Relaxed crystal structures

Bi2Te3O8(TeO3) (P21/c), relaxed in r2SCAN+rVV10:
{"group": "P2_1/c", "cell": {"a": 6.966, "b": 7.921, "c": 19.337, "beta": 105.32}, "sites": [["Bi", "4e", 0.1458, 0.1192, 0.0783], ["Bi", "4e", 0.3432, 0.6115, 0.9145], ["Te", "4e", 0.0299, 0.1652, 0.2548], ["Te", "4e", 0.1798, 0.6392, 0.0738], ["Te", "4e", 0.3426, 0.1156, 0.9244], ["Te", "4e", 0.4887, 0.0851, 0.7446], ["O", "4e", 0.0524, 0.6713, 0.9705], ["O", "4e", 0.0738, 0.6499, 0.345], ["O", "4e", 0.1006, 0.0704, 0.9577], ["O", "4e", 0.2025, 0.5236, 0.7628], ["O", "4e", 0.2013, 0.1502, 0.747], ["O", "4e", 0.2458, 0.1704, 0.3903], ["O", "4e", 0.3179, 0.6548, 0.5831], ["O", "4e", 0.3649, 0.5149, 0.0375], ["O", "4e", 0.3918, 0.6049, 0.1885], ["O", "4e", 0.4625, 0.1699, 0.0217], ["O", "4e", 0.4807, 0.2281, 0.6668]]}

SrBi2Te4 (R-3m), relaxed in PBEsol:
{"group": "R-3m", "cell": {"a": 4.459, "c": 42.185}, "sites": [["Sr", "3a", 0, 0, 0], ["Bi", "6c", 0, 0, 0.4286], ["Te", "6c", 0, 0, 0.1346], ["Te", "6c", 0, 0, 0.2855]]}

LiBiSnTe3 (P3m1), relaxed in r2SCAN+rVV10:
{"group": "P3m1", "cell": {"a": 4.4, "c": 10.856}, "sites": [["Li", "1a", 0, 0, 0], ["Bi", "1b", "1/3", "2/3", 0.3239], ["Sn", "1c", "2/3", "1/3", 0.6876], ["Te", "1a", 0, 0, 0.493], ["Te", "1b", "1/3", "2/3", 0.8431], ["Te", "1c", "2/3", "1/3", 0.1522]]}
